Relaxed structures from a DFT study of one Sb atom on free-standing monolayer 1H-MoS2 with a 21.8° tilt boundary of pentagons and heptagons, with S-S bonds

They can include metastable forms and reference structures, such as a clean host or a free molecule. Learned potentials proposed many of the starting structures, and made any amorphous part.

A slab (Mo40S80Sb, net moment 1 μB), relaxed in r2SCAN+rVV10:
121
Lattice="16.932 0 0 0 20.971 0 0 0 17" pbc="T T F"
S 12.167 0 5.849
S 6.635 1.048 5.811
S 15.096 1.048 5.821
S 12.652 3.079 5.84
S 5.454 9.046 5.828
S 13.917 9.047 5.827
S 5.454 11.925 5.829
S 13.916 11.925 5.828
S 12.651 17.893 5.842
S 6.634 19.919 5.811
S 15.096 19.923 5.822
S 3.719 -0.001 5.877
S 1.245 1.782 5.929
S 9.686 1.779 5.934
S 4.201 3.063 5.852
S 7.264 4.028 5.886
S 15.738 4.04 5.88
S 1.801 5.024 5.884
S 10.249 5.021 5.883
S 4.806 6.075 5.894
S 13.268 6.075 5.896
S 7.914 7.186 5.911
S 16.384 7.192 5.906
S 2.36 8.213 5.858
S 10.822 8.207 5.864
S 8.396 10.486 5.931
S 16.862 10.486 5.928
S 2.359 12.758 5.859
S 10.822 12.765 5.866
S 7.913 13.784 5.913
S 16.383 13.779 5.908
S 4.805 14.895 5.896
S 13.267 14.896 5.898
S 1.8 15.946 5.885
S 10.249 15.951 5.886
S 7.263 16.941 5.887
S 15.737 16.931 5.883
S 4.2 17.906 5.854
S 1.245 19.187 5.93
S 9.684 19.193 5.936
Mo 10.439 0.002 7.449
Mo 4.814 1.418 7.449
Mo 13.242 1.417 7.429
Mo 7.893 2.303 7.445
Mo 16.4 2.33 7.446
Mo 2.421 3.292 7.445
Mo 10.87 3.292 7.441
Mo 5.429 4.373 7.443
Mo 13.896 4.372 7.438
Mo 0.022 5.426 7.438
Mo 8.477 5.414 7.443
Mo 2.976 6.418 7.441
Mo 11.434 6.406 7.441
Mo 6.082 7.396 7.442
Mo 14.55 7.396 7.44
Mo 0.605 8.674 7.44
Mo 9.064 8.672 7.443
Mo 3.748 9.33 7.441
Mo 12.214 9.324 7.442
Mo 6.489 10.485 7.443
Mo 14.955 10.486 7.441
Mo 3.747 11.64 7.442
Mo 12.214 11.647 7.443
Mo 0.604 12.297 7.441
Mo 9.064 12.299 7.445
Mo 6.082 13.574 7.444
Mo 14.55 13.576 7.441
Mo 2.975 14.552 7.443
Mo 11.433 14.565 7.443
Mo 0.022 15.545 7.44
Mo 8.476 15.557 7.445
Mo 5.428 16.597 7.445
Mo 13.895 16.6 7.44
Mo 2.42 17.677 7.447
Mo 10.869 17.681 7.443
Mo 16.401 18.642 7.447
Mo 7.891 18.666 7.447
Mo 4.813 19.552 7.449
Mo 13.242 19.554 7.43
Mo 1.968 -0.001 7.452
S 3.721 0 9.026
S 12.189 0.001 9.024
S 15.117 1.095 8.977
S 1.24 1.797 8.964
S 9.688 1.785 8.955
S 4.202 3.069 9.039
S 12.653 3.07 9.03
S 7.264 4.03 9.002
S 15.74 4.055 8.999
S 1.797 5.031 8.998
S 10.251 5.022 9
S 4.804 6.077 8.989
S 13.268 6.074 8.983
S 7.913 7.186 8.975
S 16.384 7.193 8.971
S 2.358 8.214 9.022
S 10.823 8.207 9.021
S 8.395 10.485 8.957
S 16.863 10.485 8.953
S 2.358 12.756 9.024
S 10.823 12.764 9.022
S 7.913 13.784 8.977
S 16.383 13.777 8.973
S 4.803 14.893 8.992
S 13.267 14.898 8.985
S 1.797 15.939 9
S 10.25 15.95 9.002
S 7.263 16.94 9.004
S 15.74 16.917 9
S 4.201 17.902 9.04
S 12.653 17.903 9.032
S 1.24 19.174 8.966
S 9.686 19.189 8.956
S 15.118 19.878 8.978
S 6.639 1.049 9.083
S 5.452 9.045 9.056
S 13.918 9.045 9.055
S 5.452 11.924 9.057
S 13.918 11.925 9.056
S 6.637 19.92 9.084
Sb 15.304 0.002 11.189

A slab (Mo40S80Sb, net moment 1 μB), relaxed in r2SCAN+rVV10:
121
Lattice="16.932 0 0 0 20.971 0 0 0 17" pbc="T T F"
S 6.646 1.043 5.929
S 15.125 1.03 5.947
S 2.365 8.209 5.932
S 10.826 8.196 5.935
S 5.462 9.045 5.901
S 13.92 9.036 5.894
S 5.454 11.934 5.908
S 13.909 11.924 5.896
S 2.358 12.77 5.942
S 10.81 12.771 5.944
S 6.62 19.915 5.949
S 3.724 0.013 5.989
S 1.254 1.822 6.037
S 12.674 3.045 5.958
S 4.216 3.065 5.96
S 7.282 4.015 5.986
S 15.749 4.016 5.985
S 1.808 5.03 5.972
S 10.266 5.004 5.977
S 4.818 6.069 5.981
S 13.277 6.057 5.978
S 7.924 7.177 5.991
S 16.388 7.18 5.983
S 8.398 10.487 6.007
S 16.863 10.482 5.996
S 7.907 13.798 6.007
S 16.376 13.778 5.989
S 4.796 14.91 6.004
S 13.245 14.901 5.989
S 1.793 15.959 5.992
S 10.24 15.969 6.001
S 15.713 16.928 5.985
S 7.252 16.951 6.007
S 4.171 17.911 5.988
S 12.642 17.919 5.988
S 15.072 19.905 5.966
S 12.192 20.95 6.015
S 9.705 1.765 6.053
S 1.206 19.21 6.117
S 9.681 19.203 6.075
Mo 2.431 3.32 7.549
Mo 10.886 3.285 7.549
Mo 5.446 4.378 7.54
Mo 13.907 4.366 7.536
Mo 0.029 5.423 7.527
Mo 8.492 5.412 7.533
Mo 2.984 6.422 7.524
Mo 11.446 6.404 7.523
Mo 6.092 7.398 7.52
Mo 14.554 7.391 7.514
Mo 0.605 8.672 7.511
Mo 9.072 8.67 7.517
Mo 3.753 9.328 7.511
Mo 12.216 9.32 7.508
Mo 6.49 10.487 7.517
Mo 14.952 10.482 7.506
Mo 3.747 11.642 7.517
Mo 12.206 11.639 7.511
Mo 0.599 12.289 7.515
Mo 9.059 12.298 7.525
Mo 6.076 13.576 7.536
Mo 14.537 13.568 7.518
Mo 2.963 14.551 7.544
Mo 11.42 14.556 7.538
Mo 0.008 15.536 7.533
Mo 10.443 0.006 7.589
Mo 1.987 0.094 7.568
Mo 4.824 1.423 7.565
Mo 13.282 1.41 7.571
Mo 7.909 2.299 7.558
Mo 16.398 2.309 7.563
Mo 8.467 15.557 7.555
Mo 5.418 16.601 7.567
Mo 13.876 16.582 7.554
Mo 2.406 17.651 7.588
Mo 10.862 17.683 7.579
Mo 16.321 18.605 7.578
Mo 7.883 18.662 7.579
Mo 13.269 19.539 7.605
Mo 4.79 19.556 7.582
S 16.386 7.196 9.049
S 8.395 10.48 9.032
S 16.857 10.478 9.023
S 1.258 1.844 9.083
S 9.701 1.8 9.079
S 4.217 3.091 9.143
S 12.668 3.078 9.142
S 7.28 4.039 9.102
S 15.75 4.052 9.097
S 10.267 5.029 9.093
S 1.804 5.055 9.094
S 4.814 6.089 9.074
S 13.279 6.078 9.069
S 7.923 7.192 9.055
S 2.361 8.223 9.096
S 10.83 8.21 9.095
S 5.455 9.048 9.129
S 13.92 9.043 9.122
S 5.447 11.916 9.137
S 13.91 11.912 9.124
S 2.35 12.738 9.104
S 10.817 12.744 9.103
S 7.907 13.771 9.07
S 16.371 13.756 9.053
S 4.795 14.88 9.094
S 13.252 14.867 9.082
S 1.776 15.912 9.116
S 10.242 15.932 9.114
S 7.257 16.929 9.127
S 15.71 16.866 9.104
S 1.221 19.241 9.06
S 9.678 19.192 9.093
S 3.727 0.032 9.156
S 12.189 0.009 9.17
S 6.649 1.055 9.198
S 15.097 1.138 9.205
S 4.193 17.895 9.171
S 12.647 17.876 9.172
S 6.626 19.922 9.208
S 15.176 19.989 9.252
Sb 16.773 19.539 11.106

A slab (Mo40S80Sb, net moment 1 μB), relaxed in r2SCAN+rVV10:
121
Lattice="16.932 0 0 0 20.971 0 0 0 17" pbc="T T F"
S 15.067 19.894 5.74
S 3.73 0.03 5.814
S 12.186 0.001 5.813
S 15.136 1.018 5.755
S 6.653 1.056 5.76
S 4.225 3.083 5.806
S 12.685 3.053 5.801
S 7.288 4.034 5.836
S 15.759 4.006 5.844
S 1.81 5.041 5.834
S 10.277 5.017 5.836
S 4.821 6.083 5.847
S 13.288 6.061 5.846
S 2.365 8.217 5.813
S 10.834 8.203 5.812
S 13.926 9.037 5.78
S 5.46 9.051 5.777
S 5.448 11.93 5.776
S 13.91 11.919 5.779
S 2.351 12.765 5.813
S 10.812 12.756 5.812
S 4.79 14.904 5.848
S 13.244 14.885 5.847
S 10.238 15.949 5.835
S 1.778 15.954 5.83
S 7.25 16.943 5.834
S 15.694 16.907 5.817
S 4.181 17.918 5.798
S 12.635 17.896 5.798
S 6.624 19.925 5.766
S 1.27 1.84 5.869
S 9.707 1.788 5.879
S 7.929 7.188 5.861
S 16.391 7.179 5.862
S 8.398 10.486 5.88
S 16.862 10.482 5.881
S 7.904 13.788 5.859
S 16.37 13.779 5.863
S 1.19 19.237 5.937
S 9.677 19.199 5.884
Mo 10.441 0.011 7.391
Mo 1.994 0.118 7.396
Mo 4.833 1.43 7.398
Mo 13.302 1.403 7.39
Mo 7.916 2.306 7.394
Mo 16.41 2.268 7.391
Mo 2.439 3.325 7.399
Mo 10.899 3.284 7.392
Mo 5.454 4.385 7.396
Mo 13.916 4.357 7.392
Mo 0.034 5.411 7.395
Mo 8.501 5.417 7.393
Mo 2.988 6.422 7.395
Mo 11.456 6.405 7.393
Mo 6.096 7.403 7.393
Mo 14.56 7.387 7.393
Mo 0.605 8.67 7.393
Mo 9.078 8.672 7.392
Mo 3.756 9.331 7.392
Mo 12.219 9.321 7.392
Mo 6.491 10.492 7.391
Mo 14.954 10.483 7.393
Mo 3.747 11.65 7.391
Mo 12.204 11.636 7.392
Mo 0.596 12.296 7.392
Mo 9.058 12.301 7.392
Mo 6.072 13.582 7.391
Mo 14.534 13.571 7.393
Mo 2.957 14.564 7.394
Mo 11.417 14.553 7.393
Mo 0.001 15.557 7.391
Mo 8.465 15.558 7.392
Mo 5.414 16.608 7.394
Mo 13.866 16.585 7.395
Mo 2.413 17.67 7.388
Mo 10.857 17.683 7.392
Mo 16.282 18.611 7.378
Mo 7.881 18.665 7.394
Mo 13.257 19.541 7.389
Mo 4.794 19.563 7.398
S 1.188 19.225 8.828
S 1.265 1.845 8.923
S 9.709 1.788 8.906
S 15.757 4.003 8.942
S 10.278 5.017 8.95
S 4.821 6.086 8.941
S 13.288 6.061 8.939
S 7.929 7.189 8.924
S 16.39 7.18 8.925
S 8.398 10.486 8.904
S 16.862 10.483 8.905
S 7.903 13.787 8.924
S 16.371 13.781 8.921
S 4.792 14.9 8.937
S 13.244 14.884 8.94
S 10.238 15.949 8.949
S 1.778 15.953 8.95
S 9.679 19.2 8.901
S 3.733 0.033 8.981
S 12.186 0.001 8.967
S 15.136 1.013 9.024
S 6.658 1.054 9.03
S 4.228 3.087 8.989
S 12.686 3.051 8.982
S 7.29 4.035 8.952
S 1.809 5.046 8.958
S 2.365 8.219 8.973
S 10.834 8.203 8.973
S 13.925 9.038 9.005
S 5.461 9.052 9.006
S 5.448 11.929 9.005
S 13.909 11.919 9.006
S 2.352 12.762 8.971
S 10.811 12.755 8.973
S 7.253 16.942 8.952
S 15.701 16.915 8.962
S 4.182 17.913 8.988
S 12.634 17.899 8.986
S 6.628 19.923 9.026
S 15.067 19.887 9.031
Sb 1.224 19.066 11.26

A slab (Mo40S80Sb, net moment 1 μB), relaxed in r2SCAN+rVV10:
121
Lattice="16.932 0 0 0 20.971 0 0 0 17" pbc="T T F"
S 6.583 1.013 5.739
S 15.035 1.067 5.744
S 6.606 19.908 5.731
S 4.159 3.03 5.803
S 12.625 3.065 5.802
S 15.681 4.055 5.823
S 1.768 4.996 5.835
S 10.23 5.003 5.836
S 2.354 8.18 5.823
S 10.808 8.193 5.821
S 5.448 9.021 5.785
S 13.906 9.039 5.785
S 5.463 11.908 5.782
S 13.922 11.918 5.783
S 2.367 12.746 5.819
S 10.833 12.762 5.819
S 13.283 14.896 5.849
S 1.8 15.917 5.835
S 10.27 15.948 5.835
S 15.746 16.95 5.849
S 4.202 17.878 5.809
S 12.674 17.905 5.803
S 15.108 19.942 5.758
S 3.69 20.926 5.821
S 12.141 20.958 5.833
S 1.157 1.715 5.943
S 9.666 1.779 5.869
S 7.247 3.962 5.855
S 4.792 6.037 5.857
S 13.238 6.074 5.854
S 7.9 7.147 5.864
S 16.368 7.178 5.868
S 8.399 10.469 5.887
S 16.862 10.473 5.887
S 7.927 13.787 5.863
S 16.387 13.778 5.862
S 4.822 14.884 5.853
S 7.282 16.966 5.852
S 1.241 19.114 5.872
S 9.688 19.156 5.866
Mo 4.769 1.384 7.403
Mo 13.23 1.419 7.394
Mo 7.905 2.215 7.399
Mo 16.253 2.349 7.384
Mo 2.39 3.277 7.395
Mo 10.844 3.273 7.398
Mo 5.404 4.323 7.4
Mo 13.854 4.374 7.401
Mo 8.461 5.371 7.398
Mo 16.927 5.401 7.399
Mo 2.956 6.373 7.401
Mo 11.409 6.391 7.399
Mo 6.073 7.36 7.398
Mo 14.532 7.384 7.399
Mo 9.05 8.643 7.397
Mo 0.595 8.656 7.399
Mo 3.749 9.299 7.399
Mo 12.205 9.314 7.397
Mo 6.492 10.464 7.396
Mo 14.953 10.475 7.397
Mo 3.76 11.628 7.394
Mo 12.222 11.643 7.396
Mo 0.602 12.29 7.396
Mo 9.072 12.296 7.396
Mo 6.098 13.565 7.396
Mo 14.556 13.574 7.396
Mo 2.986 14.548 7.397
Mo 11.451 14.567 7.395
Mo 0.027 15.545 7.398
Mo 8.497 15.565 7.396
Mo 5.442 16.591 7.399
Mo 13.904 16.6 7.395
Mo 2.417 17.635 7.403
Mo 10.884 17.681 7.395
Mo 7.93 18.714 7.397
Mo 16.385 18.693 7.395
Mo 4.804 19.531 7.402
Mo 13.278 19.554 7.394
Mo 1.956 20.834 7.401
Mo 10.36 20.954 7.396
S 1.155 1.728 8.836
S 9.667 1.778 8.925
S 7.25 3.962 8.942
S 4.795 6.041 8.941
S 13.237 6.076 8.945
S 7.9 7.148 8.93
S 16.368 7.177 8.931
S 8.399 10.47 8.904
S 16.862 10.475 8.908
S 7.927 13.787 8.928
S 16.386 13.777 8.931
S 4.823 14.881 8.941
S 13.282 14.897 8.942
S 7.284 16.965 8.942
S 15.744 16.952 8.944
S 1.236 19.108 8.929
S 9.69 19.155 8.926
S 15.035 1.073 9.038
S 4.161 3.034 8.994
S 12.623 3.061 8.993
S 15.688 4.046 8.969
S 1.768 4.997 8.959
S 10.229 5.003 8.96
S 2.354 8.183 8.975
S 10.807 8.195 8.974
S 5.451 9.022 9.009
S 13.905 9.041 9.011
S 5.461 11.907 9.008
S 13.921 11.919 9.01
S 2.368 12.743 8.972
S 10.832 12.762 8.972
S 1.799 15.912 8.963
S 10.27 15.948 8.956
S 4.206 17.873 8.993
S 12.674 17.906 8.986
S 15.108 19.947 9.028
S 3.693 20.922 8.983
S 12.141 20.956 8.955
S 6.587 1.014 9.062
S 6.611 19.908 9.067
Sb 1.183 1.904 11.269

A slab (Mo40S80Sb, net moment 1 μB), relaxed in r2SCAN+rVV10:
121
Lattice="16.932 0 0 0 20.971 0 0 0 17" pbc="T T F"
S 2.373 8.183 5.94
S 5.473 9.027 5.909
S 13.909 9.03 5.898
S 5.474 11.944 5.909
S 13.909 11.941 5.898
S 2.373 12.787 5.94
S 4.819 6.033 6.043
S 7.921 7.15 6.038
S 16.383 7.185 6.003
S 10.816 8.17 5.966
S 8.408 10.485 6.018
S 16.864 10.485 5.984
S 10.816 12.8 5.966
S 7.921 13.82 6.038
S 16.383 13.786 6.003
S 4.819 14.938 6.043
S 6.607 1.045 6.089
S 4.18 3.028 6.106
S 7.265 3.984 6.101
S 15.737 3.998 6.146
S 1.817 4.985 6.061
S 10.25 4.969 6.076
S 13.261 6.028 6.053
S 13.261 14.943 6.053
S 1.817 15.985 6.061
S 10.25 16.001 6.076
S 7.265 16.987 6.101
S 15.737 16.972 6.146
S 4.181 17.943 6.106
S 6.607 19.926 6.089
S 3.661 0 6.2
S 15.089 1.038 6.238
S 9.693 1.73 6.23
S 12.667 3.004 6.16
S 12.667 17.966 6.16
S 9.694 19.239 6.229
S 15.089 19.932 6.238
S 12.218 0 6.262
S 1.187 1.768 6.279
S 1.187 19.203 6.279
Mo 14.548 7.407 7.542
Mo 0.611 8.69 7.509
Mo 9.063 8.672 7.542
Mo 3.753 9.332 7.504
Mo 12.21 9.325 7.513
Mo 6.495 10.485 7.519
Mo 14.952 10.485 7.498
Mo 3.754 11.639 7.504
Mo 12.21 11.646 7.513
Mo 0.611 12.281 7.509
Mo 9.063 12.298 7.542
Mo 14.548 13.563 7.542
Mo 5.429 4.373 7.649
Mo 8.473 5.414 7.619
Mo 0.044 5.482 7.59
Mo 2.988 6.429 7.574
Mo 11.429 6.411 7.59
Mo 6.088 7.398 7.556
Mo 6.088 13.573 7.556
Mo 2.989 14.542 7.574
Mo 11.429 14.559 7.589
Mo 0.044 15.489 7.59
Mo 8.474 15.556 7.619
Mo 5.429 16.597 7.649
Mo 4.795 1.42 7.737
Mo 7.886 2.3 7.711
Mo 2.416 3.312 7.705
Mo 10.853 3.295 7.699
Mo 13.892 4.405 7.678
Mo 13.892 16.565 7.678
Mo 2.417 17.658 7.705
Mo 10.854 17.675 7.699
Mo 7.886 18.671 7.711
Mo 4.795 19.551 7.737
Mo 1.928 0 7.802
Mo 10.446 -0.001 7.798
Mo 13.264 1.428 7.845
Mo 16.387 2.391 7.825
Mo 16.387 18.579 7.825
Mo 13.264 19.543 7.844
S 8.388 10.485 9.045
S 16.857 10.485 9.015
S 4.809 6.123 9.139
S 13.259 6.153 9.146
S 7.909 7.222 9.103
S 16.388 7.27 9.077
S 10.822 8.248 9.123
S 2.362 8.261 9.107
S 5.446 9.065 9.136
S 13.913 9.072 9.128
S 5.446 11.905 9.136
S 13.913 11.898 9.128
S 2.362 12.709 9.107
S 10.822 12.723 9.123
S 7.909 13.749 9.103
S 16.388 13.701 9.077
S 4.809 14.847 9.139
S 13.26 14.818 9.146
S 9.672 1.818 9.25
S 7.261 4.069 9.217
S 15.771 4.251 9.216
S 1.805 5.113 9.18
S 10.238 5.078 9.193
S 1.805 15.857 9.18
S 10.238 15.892 9.193
S 15.771 16.719 9.216
S 7.261 16.901 9.216
S 9.672 19.151 9.25
S 3.72 0 9.335
S 1.254 1.861 9.3
S 4.208 3.115 9.29
S 12.607 3.17 9.315
S 12.608 17.8 9.315
S 4.209 17.856 9.29
S 1.254 19.109 9.3
S 12.179 -0.001 9.419
S 6.634 1.054 9.356
S 6.634 19.917 9.356
S 15.033 1.539 9.575
S 15.033 19.432 9.573
Sb 16.054 -0.001 11.102

A slab (Mo40S80Sb, net moment 1 μB), relaxed in r2SCAN+rVV10:
121
Lattice="16.932 0 0 0 20.971 0 0 0 17" pbc="T T F"
S 5.48 9.024 6.346
S 5.48 11.947 6.346
S 2.369 8.185 6.399
S 10.828 8.166 6.421
S 13.919 9.025 6.369
S 13.919 11.946 6.369
S 2.368 12.786 6.399
S 10.828 12.804 6.421
S 10.264 4.967 6.545
S 4.818 6.027 6.507
S 13.275 6.021 6.546
S 7.931 7.147 6.484
S 16.386 7.177 6.499
S 8.419 10.485 6.458
S 16.863 10.485 6.452
S 7.931 13.824 6.484
S 16.385 13.793 6.499
S 4.817 14.943 6.507
S 13.274 14.95 6.546
S 10.263 16.005 6.546
S 6.579 1.044 6.596
S 4.173 3.019 6.611
S 7.272 3.977 6.568
S 1.804 4.998 6.561
S 1.803 15.972 6.561
S 7.271 16.992 6.568
S 4.171 17.951 6.611
S 6.577 19.925 6.596
S 9.701 1.73 6.712
S 12.688 3.001 6.677
S 15.751 4.002 6.698
S 15.749 16.968 6.697
S 12.687 17.97 6.677
S 9.699 19.242 6.713
S 3.624 0 6.753
S 12.247 0 6.784
S 15.14 1.064 6.894
S 1.173 1.762 6.904
S 1.172 19.21 6.904
S 15.139 19.907 6.894
Mo 3.762 9.335 7.946
Mo 3.762 11.636 7.946
Mo 2.994 6.45 8.048
Mo 6.098 7.403 8.001
Mo 14.55 7.416 8.03
Mo 0.616 8.701 7.981
Mo 9.068 8.675 7.987
Mo 12.212 9.325 7.973
Mo 6.503 10.485 7.954
Mo 14.953 10.485 7.968
Mo 12.211 11.645 7.973
Mo 0.616 12.269 7.981
Mo 9.068 12.295 7.987
Mo 6.097 13.568 8.001
Mo 14.549 13.554 8.03
Mo 2.993 14.521 8.048
Mo 5.444 4.378 8.123
Mo 8.479 5.42 8.077
Mo 0.049 5.505 8.116
Mo 11.429 6.418 8.061
Mo 11.429 14.552 8.061
Mo 0.048 15.466 8.116
Mo 8.478 15.551 8.078
Mo 5.443 16.592 8.123
Mo 7.891 2.303 8.19
Mo 10.851 3.306 8.185
Mo 2.441 3.377 8.223
Mo 13.891 4.425 8.2
Mo 13.89 16.546 8.2
Mo 2.44 17.594 8.223
Mo 10.851 17.666 8.185
Mo 7.889 18.665 8.191
Mo 10.445 0.001 8.284
Mo 4.781 1.419 8.265
Mo 4.78 19.551 8.265
Mo 1.979 0.001 8.436
Mo 13.252 1.445 8.388
Mo 16.35 2.458 8.425
Mo 16.349 18.511 8.423
Mo 13.252 19.526 8.387
S 8.389 10.485 9.488
S 16.857 10.485 9.489
S 4.829 6.144 9.598
S 13.243 6.183 9.64
S 7.913 7.233 9.552
S 16.391 7.31 9.572
S 2.379 8.292 9.57
S 10.816 8.261 9.582
S 5.458 9.072 9.576
S 13.903 9.084 9.602
S 5.458 11.899 9.576
S 13.903 11.886 9.602
S 2.379 12.679 9.57
S 10.815 12.709 9.582
S 7.912 13.737 9.552
S 16.39 13.66 9.572
S 4.828 14.826 9.598
S 13.242 14.787 9.639
S 9.67 1.828 9.732
S 7.276 4.082 9.686
S 10.23 5.097 9.664
S 1.83 5.177 9.692
S 1.829 15.794 9.692
S 10.229 15.874 9.664
S 7.274 16.887 9.687
S 9.668 19.145 9.732
S 6.654 1.057 9.844
S 4.243 3.156 9.795
S 12.575 3.207 9.829
S 15.758 4.322 9.782
S 15.757 16.648 9.782
S 4.242 17.814 9.795
S 12.574 17.765 9.829
S 6.652 19.911 9.844
S 3.775 0 9.926
S 12.148 0 9.93
S 1.37 2.014 9.886
S 1.368 18.958 9.885
S 14.899 1.641 10.228
S 14.9 19.331 10.226
Sb 16.577 0.001 10.654

A slab (Mo40S80Sb, net moment 1 μB), relaxed in r2SCAN+rVV10:
121
Lattice="16.932 0 0 0 20.971 0 0 0 17" pbc="T T F"
S 15.058 1.576 6.736
S 15.06 19.395 6.736
S 3.675 0 6.911
S 12.294 -0.001 6.945
S 6.603 1.052 6.879
S 4.197 3.091 6.906
S 12.621 3.152 6.925
S 7.273 4.021 6.94
S 15.75 4.313 6.942
S 10.234 5.037 6.939
S 1.831 5.107 6.93
S 13.236 6.156 6.946
S 2.392 8.249 6.91
S 10.811 8.227 6.916
S 5.477 9.049 6.884
S 13.904 9.069 6.879
S 5.478 11.921 6.883
S 13.905 11.901 6.879
S 2.392 12.721 6.91
S 10.812 12.743 6.916
S 13.238 14.815 6.946
S 1.832 15.863 6.93
S 10.236 15.933 6.939
S 15.752 16.657 6.942
S 7.275 16.95 6.941
S 12.622 17.818 6.926
S 4.199 17.88 6.906
S 6.605 19.92 6.879
S 9.697 1.757 6.99
S 1.246 1.881 6.998
S 4.835 6.087 6.953
S 7.922 7.191 6.963
S 16.399 7.309 6.953
S 8.402 10.485 6.982
S 16.861 10.485 6.975
S 16.4 13.662 6.953
S 7.923 13.779 6.963
S 4.837 14.884 6.953
S 1.248 19.088 6.998
S 9.699 19.212 6.989
Mo 1.96 -0.001 8.5
Mo 10.502 -0.002 8.5
Sb 15.771 0 8.5
Mo 4.761 1.421 8.5
Mo 13.303 1.528 8.5
Mo 7.895 2.296 8.5
Mo 16.364 2.636 8.5
Mo 10.839 3.309 8.5
Mo 2.433 3.38 8.5
Mo 5.445 4.375 8.5
Mo 13.874 4.503 8.5
Mo 8.471 5.42 8.5
Mo 0.072 5.597 8.5
Mo 11.411 6.437 8.5
Mo 3.011 6.46 8.5
Mo 6.104 7.405 8.5
Mo 14.553 7.45 8.5
Mo 0.632 8.733 8.5
Mo 9.063 8.681 8.5
Mo 3.773 9.337 8.5
Mo 12.205 9.328 8.5
Mo 6.509 10.485 8.5
Mo 14.953 10.485 8.5
Mo 3.773 11.634 8.5
Mo 12.206 11.643 8.5
Mo 0.633 12.238 8.5
Mo 9.063 12.29 8.5
Mo 14.554 13.52 8.5
Mo 6.105 13.566 8.5
Mo 3.013 14.511 8.5
Mo 11.412 14.533 8.5
Mo 0.073 15.373 8.5
Mo 8.472 15.55 8.5
Mo 13.876 16.468 8.5
Mo 5.446 16.596 8.5
Mo 2.435 17.59 8.5
Mo 10.84 17.66 8.5
Mo 16.366 18.335 8.5
Mo 7.897 18.676 8.5
Mo 13.305 19.443 8.5
Mo 4.762 19.549 8.5
S 9.697 1.757 10.01
S 1.246 1.881 10.002
S 4.835 6.086 10.047
S 7.922 7.191 10.037
S 16.399 7.309 10.047
S 8.402 10.485 10.018
S 16.861 10.485 10.025
S 16.4 13.662 10.047
S 7.923 13.779 10.037
S 4.837 14.884 10.047
S 1.248 19.088 10.002
S 9.699 19.212 10.011
S 3.675 0 10.089
S 12.294 -0.001 10.055
S 6.603 1.052 10.121
S 4.197 3.091 10.094
S 12.621 3.152 10.075
S 7.273 4.021 10.06
S 15.75 4.313 10.058
S 10.234 5.037 10.061
S 1.831 5.107 10.07
S 13.236 6.156 10.054
S 2.392 8.249 10.09
S 10.811 8.227 10.084
S 5.477 9.049 10.117
S 13.904 9.069 10.121
S 5.478 11.921 10.117
S 13.905 11.901 10.121
S 2.392 12.721 10.09
S 10.812 12.743 10.084
S 13.238 14.815 10.054
S 1.832 15.863 10.07
S 10.235 15.933 10.061
S 15.752 16.658 10.058
S 7.275 16.95 10.059
S 12.622 17.818 10.074
S 4.199 17.88 10.094
S 6.605 19.92 10.121
S 15.058 1.576 10.264
S 15.06 19.395 10.264
